Relaxed point defects in CuGaTe2 (I-42d)

Each is one defect in a periodic cell, named by the atoms that it adds and removes. Nearby atoms may have rearranged, and its site needn't be the most stable one. Unless it was free, the lattice is the bulk crystal's, which may come from another functional.

One Te vacancy (Cu16Ga16Te31), relaxed in r2SCAN:
63
Lattice="-12.0654 0 0 0 -12.0654 0 18.0981 18.0981 12.0135" pbc="T T T"
Ga -3.057 -9.047 0.018
Ga -9.028 -3.008 0.026
Ga -9.125 -9.526 0.472
Te -7.502 -7.585 1.496
Te -1.471 -7.484 1.463
Te -4.638 -4.525 1.502
Te 1.445 -4.525 1.502
Te -1.471 -1.565 1.541
Te -7.502 -1.464 1.507
Te -4.625 1.508 1.502
Ga 2.941 0.477 2.531
Ga -3.024 -5.987 3.025
Ga 3.037 -6.041 2.978
Cu -6.059 -2.993 3.008
Ga -3.057 -0.002 2.985
Cu -6.012 3.068 3.028
Cu 0.085 -2.977 3.052
Cu -0.352 3.334 3.312
Te 1.612 -1.363 4.313
Te -1.48 -4.418 4.506
Te 4.502 -4.447 4.5
Te -4.537 -1.577 4.508
Te -1.546 1.523 4.535
Te 4.519 1.607 4.458
Te -4.493 4.474 4.537
Te 1.531 4.463 4.522
Cu 2.983 -2.913 5.921
Ga 0.053 -0.047 5.972
Ga 5.994 0.012 5.972
Cu 3.039 2.998 6.01
Ga -0.006 6.046 6.016
Ga 6.034 6.054 6.005
Cu 9.049 9.054 6.013
Cu 9.033 2.985 6.057
Te 7.601 1.445 7.55
Te 1.577 1.499 7.5
Te 4.463 4.531 7.501
Te 10.496 4.518 7.516
Te 7.61 7.55 7.517
Te 1.568 7.604 7.467
Te 4.465 10.558 7.509
Te 10.498 10.557 7.508
Ga 6.027 3.003 9.001
Ga 12.067 2.995 9.011
Cu 3 6.064 8.96
Cu 9.072 6.051 9.006
Ga 12.027 9.037 9.044
Ga 6.085 9.096 9.045
Cu 3.016 12.061 9.004
Cu 9.016 11.962 9.096
Te 7.564 4.586 10.494
Te 13.605 4.575 10.48
Te 4.486 7.526 10.482
Te 13.561 10.626 10.509
Te 4.552 13.467 10.511
Te 10.535 13.496 10.516
Te 10.552 7.442 10.558
Te 7.645 10.412 10.703
Cu 5.681 5.715 11.705
Cu 6.117 12.026 11.965
Cu 12.039 12.042 12.009
Ga 15.074 15.036 11.991
Cu 12.087 18.046 11.989
